Relaxed structures: P63/mmc K3Sb(0001) on P-3m1 SrMg2As2(0001)

4 cells of K3Sb(0001) on 7 of SrMg2As2(0001), with [1-210] along [5-4-10]; the film is strained by −3.4% and −3.4% in the plane and +1.3% along its normal. The learned potential PET-MAD placed the film on the substrate, for up to three pairs of terminations. DFT then relaxed up to 6 Å on each side of the interface, with the rest of the substrate held and the rest of the film rigid, and the same atoms of each slab alone.

The interface (42 As, 60 K, 42 Mg, 20 Sb and 21 Sr atoms), relaxed in r2SCAN+rVV10:
185
Lattice="-2.201 11.4367 0 -8.804 -7.6245 0 0 0 60.48" pbc="T T F"
Mg -8.808 -2.538 6.725
Mg -4.406 -2.538 6.725
Mg -6.607 1.274 6.725
Mg -2.205 1.274 6.725
Mg -8.808 5.087 6.725
Mg -4.406 5.087 6.725
Mg -2.205 8.899 6.725
As -8.807 -5.081 7.311
As -6.606 -1.269 7.311
As -2.204 -1.269 7.311
As -8.807 2.544 7.311
As -4.405 2.544 7.311
As -6.606 6.356 7.311
As -2.204 6.356 7.311
Sr -8.803 -7.62 9.322
Sr -6.602 -3.808 9.322
Sr -8.803 0.004 9.322
Sr -4.401 0.004 9.322
Sr -6.602 3.816 9.322
Sr -2.2 3.816 9.322
Sr -4.401 7.629 9.322
As -8.804 -2.542 11.241
As -4.402 -2.541 11.241
As -6.603 1.271 11.241
As -2.201 1.271 11.241
As -8.804 5.083 11.241
As -4.402 5.083 11.241
As -2.201 8.895 11.241
Mg -8.804 -5.083 12.047
Mg -6.603 -1.271 12.047
Mg -2.201 -1.271 12.047
Mg -8.804 2.542 12.047
Mg -4.402 2.541 12.047
Mg -6.603 6.354 12.047
Mg -2.201 6.354 12.047
Mg -8.804 -2.542 13.946
Mg -4.402 -2.541 13.946
Mg -6.603 1.271 13.946
Mg -2.201 1.271 13.946
Mg -8.804 5.083 13.946
Mg -4.402 5.083 13.946
Mg -2.201 8.895 13.946
As -8.804 -5.083 14.752
As -6.603 -1.271 14.752
As -2.201 -1.271 14.752
As -8.804 2.542 14.752
As -4.402 2.541 14.752
As -6.603 6.354 14.752
As -2.201 6.354 14.752
Sr -6.603 -3.812 16.691
Sr -8.804 0 16.691
Sr -4.402 0 16.691
Sr 0 0 16.691
Sr -6.603 3.812 16.691
Sr -2.201 3.812 16.691
Sr -4.402 7.625 16.691
As -8.804 -2.542 18.629
As -4.402 -2.541 18.629
As -6.603 1.271 18.629
As -2.201 1.271 18.629
As -8.804 5.083 18.629
As -4.402 5.083 18.629
As -2.201 8.895 18.629
Mg -8.804 -5.083 19.436
Mg -6.603 -1.271 19.436
Mg -2.201 -1.271 19.436
Mg -8.804 2.542 19.436
Mg -4.402 2.541 19.436
Mg -6.603 6.354 19.436
Mg -2.201 6.354 19.436
Mg -8.804 -2.542 21.334
Mg -4.402 -2.541 21.334
Mg -6.603 1.271 21.334
Mg -2.201 1.271 21.334
Mg -8.804 5.083 21.334
Mg -4.402 5.083 21.334
Mg -2.201 8.895 21.334
As -8.809 -5.084 22.131
As -6.588 -1.26 22.121
As -2.211 -1.244 22.121
As -4.391 2.514 22.133
As -6.61 6.358 22.123
As -8.823 2.53 22.169
As -2.179 6.338 22.167
Sr -8.693 -0.064 24.019
Sr -6.551 3.761 23.963
Sr -4.384 7.708 23.961
Sr -6.672 -3.707 24.078
Sr -0.152 0.051 24.096
Sr -2.182 3.662 24.113
Sr -4.455 0.005 24.278
As -4.352 -2.604 25.832
As -8.823 5.117 25.806
As -4.429 5.084 25.819
As -8.801 -2.549 26.233
Mg -8.85 2.61 26.184
Mg -2.211 6.25 26.202
Mg -6.605 6.364 26.179
As -2.197 8.841 26.239
As -2.215 1.25 26.279
As -6.63 1.368 26.26
Mg -8.603 -5.231 27.133
Mg -2.508 -1.37 27.132
Mg -4.347 2.826 27.094
Mg -8.512 -0.124 27.584
K -6.214 -2.728 28.391
K -4.109 6.914 28.645
K -7.392 3.935 28.672
K -2.159 1.32 29.392
K -5.49 0.567 29.476
K -1.985 10.17 29.494
K -1.134 4.638 29.559
Sb -7.702 -5.525 30.238
Sb -3.121 -1.842 30.333
Sb -4.415 3.768 30.339
Sb -8.697 0.038 30.394
K -6.598 6.443 31.278
K -6.678 -2.333 31.982
K -7.639 2.952 32.05
K -2.989 7.105 32.031
K -2.107 1.305 32.342
K -7.613 -5.683 33.898
K -3.211 -1.871 33.898
K -8.713 0.035 33.898
K -4.311 3.847 33.898
Sb -6.512 -2.507 35.706
K -5.412 0.67 35.706
Sb -2.11 1.306 35.706
Sb -7.613 3.212 35.706
K -1.01 4.482 35.706
K -6.513 6.389 35.706
Sb -3.211 7.024 35.706
K -2.111 10.201 35.706
K -7.613 -5.683 37.514
K -3.211 -1.871 37.514
K -8.713 0.035 37.514
K -4.311 3.847 37.514
K -6.512 -2.506 39.316
K -2.11 1.306 39.316
K -7.613 3.212 39.316
K -3.211 7.024 39.316
Sb -7.613 -5.683 41.124
Sb -3.211 -1.87 41.124
Sb -8.713 0.036 41.124
K -5.411 0.671 41.123
Sb -4.311 3.848 41.124
K -1.009 4.483 41.123
K -6.512 6.389 41.123
K -2.11 10.201 41.123
K -6.512 -2.506 42.931
K -2.11 1.306 42.931
K -7.613 3.212 42.931
K -3.211 7.024 42.931
K -7.613 -5.683 44.733
K -3.211 -1.871 44.733
K -8.713 0.035 44.733
K -4.311 3.847 44.733
Sb -6.512 -2.507 46.541
K -5.412 0.67 46.541
Sb -2.11 1.306 46.541
Sb -7.613 3.212 46.541
K -1.01 4.482 46.541
K -6.513 6.389 46.541
Sb -3.211 7.024 46.541
K -2.111 10.201 46.541
K -7.613 -5.683 48.349
K -3.211 -1.871 48.349
K -8.713 0.035 48.349
K -4.311 3.847 48.349
K -6.513 -2.517 50.156
K -2.111 1.296 50.156
K -7.613 3.202 50.156
K -3.211 7.014 50.156
Sb -7.612 -5.675 51.987
Sb -3.21 -1.863 51.987
Sb -8.713 0.043 51.987
K -5.407 0.672 51.956
Sb -4.311 3.855 51.987
K -1.005 4.484 51.956
K -6.508 6.39 51.956
K -2.106 10.202 51.956
K -6.511 -2.505 53.769
K -2.109 1.307 53.769
K -7.612 3.213 53.769
K -3.21 7.026 53.769

The strained slab of P63/mmc K3Sb(0001) alone (60 K and 20 Sb atoms), relaxed in r2SCAN+rVV10:
80
Lattice="-2.201 11.4367 0 -8.804 -7.6245 0 0 0 38.4" pbc="T T F"
K -6.513 -2.502 6.536
K -2.098 1.286 6.532
K -7.625 3.216 6.538
K -3.212 7.049 6.536
Sb -7.608 -5.689 8.337
Sb -3.205 -1.871 8.343
Sb -8.713 0.026 8.336
Sb -4.313 3.845 8.336
K -5.409 0.67 8.42
K -1.011 4.472 8.4
K -6.508 6.391 8.432
K -2.106 10.202 8.473
K -6.51 -2.515 10.171
K -2.114 1.315 10.175
K -7.594 3.21 10.174
K -3.198 7 10.172
K -7.606 -5.688 11.997
K -3.204 -1.875 11.997
K -8.707 0.031 11.997
K -4.305 3.843 11.997
Sb -6.506 -2.511 13.805
K -5.406 0.666 13.805
Sb -2.104 1.301 13.805
Sb -7.607 3.207 13.805
K -1.004 4.478 13.805
K -6.506 6.384 13.805
Sb -3.205 7.019 13.805
K -2.104 10.196 13.805
K -7.607 -5.688 15.612
K -3.205 -1.876 15.612
K -8.707 0.03 15.612
K -4.305 3.843 15.612
K -6.506 -2.511 17.415
K -2.104 1.301 17.415
K -7.607 3.208 17.415
K -3.205 7.02 17.415
Sb -7.607 -5.687 19.222
Sb -3.205 -1.875 19.222
Sb -8.707 0.031 19.222
K -5.405 0.666 19.222
Sb -4.305 3.843 19.222
K -1.003 4.478 19.222
K -6.506 6.385 19.222
K -2.104 10.197 19.222
K -6.506 -2.511 21.029
K -2.104 1.301 21.029
K -7.607 3.208 21.029
K -3.205 7.02 21.029
K -7.606 -5.688 22.832
K -3.204 -1.875 22.832
K -8.707 0.031 22.832
K -4.305 3.843 22.832
Sb -6.506 -2.511 24.64
K -5.406 0.666 24.64
Sb -2.104 1.301 24.64
Sb -7.607 3.207 24.64
K -1.004 4.478 24.64
K -6.506 6.384 24.64
Sb -3.205 7.019 24.64
K -2.104 10.196 24.64
K -7.607 -5.688 26.447
K -3.205 -1.876 26.447
K -8.707 0.03 26.447
K -4.305 3.843 26.447
K -6.507 -2.521 28.255
K -2.105 1.291 28.255
K -7.607 3.197 28.255
K -3.205 7.009 28.255
Sb -7.606 -5.68 30.086
Sb -3.204 -1.868 30.086
Sb -8.707 0.038 30.086
K -5.401 0.667 30.054
Sb -4.305 3.851 30.086
K -0.999 4.479 30.054
K -6.502 6.386 30.054
K -2.1 10.198 30.054
K -6.505 -2.51 31.868
K -2.103 1.303 31.868
K -7.606 3.209 31.868
K -3.204 7.021 31.868
